Relaxed structures from a DFT study of the gas-phase silylation TiF4 + SiH2Cl2 → Ti(SiHCl2)F3 + HF

They can include metastable forms and fragments. Learned potentials proposed many of the starting structures.

A free molecule (2 Cl, 3 F, 1 H, 1 Si and 1 Ti atoms, singlet), relaxed in ωB97X-D3(BJ):
8
pbc="F F F"
Ti -0.521 -0.688 1.05
Cl -0.297 2.419 -0.914
Si 0.601 0.581 -0.837
H 2.064 0.788 -0.757
Cl 0.202 -0.463 -2.552
F 0.292 -2.235 1.015
F -2.194 -0.691 0.546
F -0.147 0.29 2.449

The products' complex (2 Cl, 4 F, 2 H, 1 Si and 1 Ti atoms, singlet), relaxed in ωB97X-D3(BJ):
10
pbc="F F F"
Ti -0.309 -0.801 1.039
F -1.343 0.053 2.166
F 1.206 -0.98 1.902
F -1.913 -0.245 -0.439
F -0.668 -2.411 0.447
Cl -0.349 1.756 -1.816
Si 0.999 0.744 -0.545
H -1.648 0.47 -1.027
H 1.837 1.823 0.021
Cl 2.188 -0.409 -1.748
